Relaxed structures: α-FeSi2 on BeTe(001)

The contact is strained to fit the semiconductor's face, in one or more orientations, and the learned potential PET-MAD chose the terminations. DFT then relaxed each cell, with the semiconductor's middle held.

A periodic cell with two interfaces (Be36Fe30Si50Te36), relaxed in r2SCAN:
152
Lattice="8.0047 0 0 0 8.0047 0 -0.5907 -2.423 41.2464" pbc="T T T"
Te 0 2.001 0
Te 4.002 2.001 0
Te 0 6.003 0
Te 4.002 6.003 0
Be 2.001 2.001 1.415
Be 6.003 2.001 1.415
Be 2.001 6.003 1.415
Be 6.003 6.003 1.415
Te 2.001 0 2.83
Te 6.003 0 2.83
Te 2.001 4.002 2.83
Te 6.003 4.002 2.83
Be 0 0 4.245
Be 4.002 0 4.245
Be 0 4.002 4.245
Be 4.002 4.002 4.245
Te 4.016 6.02 5.646
Te -0.011 1.997 5.679
Te 3.999 1.994 5.658
Te 0.001 6.016 5.673
Be 2.005 2.007 7.08
Be 5.979 1.999 7.1
Be 2.031 6.025 7.058
Be 5.994 6.034 7.09
Te 2.057 4.036 8.447
Te 2.001 0.004 8.516
Te 5.984 4.028 8.471
Te 5.954 0.012 8.58
Be 0.016 4.05 9.779
Be -0.011 0.008 9.949
Be 3.916 -0.038 10.048
Be 4.016 4.059 9.952
Te 0.444 2.131 11.105
Te -0.044 5.955 11.261
Te 4.268 2.086 11.419
Te 4.078 5.974 11.45
Fe 6.577 1.556 12.68
Si 2.93 2.715 13.836
Si 0.089 2.82 13.825
Si 0.057 5.65 13.804
Si 3.03 5.733 13.822
Si 0.1 0.284 13.92
Si 5.447 0.151 13.994
Si 5.532 2.961 13.994
Fe 1.516 4.238 14.911
Fe 4.131 4.224 15.23
Fe 1.491 6.888 15.178
Fe 1.498 1.606 15.266
Fe 6.885 4.252 15.302
Fe 4.177 1.582 15.408
Fe 6.83 1.577 15.377
Fe 4.166 6.928 15.37
Fe 6.861 6.911 15.351
Si 0.192 0.225 16.607
Si 2.803 0.223 16.572
Si 0.21 2.941 16.58
Si 5.491 2.942 16.632
Si 2.811 2.963 16.583
Si 0.245 5.573 16.568
Si 2.804 5.56 16.564
Si 5.48 5.566 16.562
Si 5.521 0.229 16.668
Si 2.834 0.244 18.93
Si 0.185 2.925 18.941
Si 2.833 2.931 18.943
Si 0.189 5.582 18.936
Si 2.837 5.58 18.936
Si 5.505 5.583 18.927
Si 0.181 0.247 18.951
Si 5.513 0.248 18.978
Si 5.508 2.923 18.962
Fe 6.85 4.257 20.34
Fe 1.509 -1.089 20.352
Fe 4.173 -1.088 20.351
Fe 6.851 -1.09 20.36
Fe 1.508 1.586 20.352
Fe 4.169 1.585 20.352
Fe 6.849 1.585 20.357
Fe 1.508 4.257 20.373
Fe 4.171 4.256 20.352
Si 2.839 0.247 21.749
Si 5.511 2.922 21.734
Si 5.512 5.585 21.744
Si 0.18 0.247 21.755
Si 5.51 0.249 21.751
Si 0.176 2.923 21.755
Si 2.84 2.924 21.766
Si 0.179 5.587 21.777
Si 2.84 5.589 21.774
Si 0.182 0.23 24.103
Si 2.841 0.22 24.095
Si 5.51 0.258 24.094
Si 0.173 2.941 24.104
Si 2.843 2.949 24.125
Si 5.514 2.914 24.062
Si 2.821 5.593 24.148
Si 5.51 5.584 24.077
Si 0.197 5.585 24.155
Fe 4.182 -1.083 25.404
Fe 6.834 -1.086 25.392
Fe 1.515 1.572 25.372
Fe 4.18 1.593 25.351
Fe 6.845 1.599 25.373
Fe 6.822 4.244 25.433
Fe 4.211 4.258 25.401
Fe 1.499 4.253 25.572
Fe 1.506 -1.069 25.686
Be 2.923 2.861 26.745
Si 0.066 0.291 26.836
Si 2.94 0.34 26.817
Be 5.514 0.298 26.765
Si 0.218 2.852 26.847
Si 5.451 2.833 26.863
Si 2.928 5.521 26.912
Si 0.084 5.574 26.947
Si 5.499 5.658 26.945
Fe 6.918 1.636 28.133
Fe 4.092 1.567 28.185
Be 4.031 5.569 28.825
Be 6.934 5.587 28.832
Te 3.452 3.462 29.848
Te 3.506 -0.339 29.885
Te 7.348 -0.298 29.904
Te 7.334 3.487 29.938
Be 1.424 -0.374 31.247
Be 1.41 3.539 31.263
Be 5.422 -0.354 31.408
Be 5.385 3.501 31.395
Te 1.416 5.586 32.649
Te 1.418 1.578 32.734
Te 5.405 5.576 32.726
Te 5.402 1.578 32.845
Be 3.396 5.585 34.136
Be 7.428 5.579 34.128
Be 3.387 1.579 34.2
Be 7.437 1.579 34.187
Te 3.401 -0.433 35.583
Te 7.423 -0.434 35.575
Te 3.401 3.594 35.581
Te 7.425 3.591 35.576
Be 1.411 -0.422 37.001
Be 5.413 -0.422 37.001
Be 1.411 3.581 37.001
Be 5.413 3.581 37.001
Te 1.411 1.579 38.416
Te 5.413 1.579 38.416
Te 1.411 5.582 38.416
Te 5.413 5.582 38.416
Be 3.412 1.579 39.831
Be 7.414 1.579 39.831
Be 3.412 5.582 39.831
Be 7.414 5.582 39.831
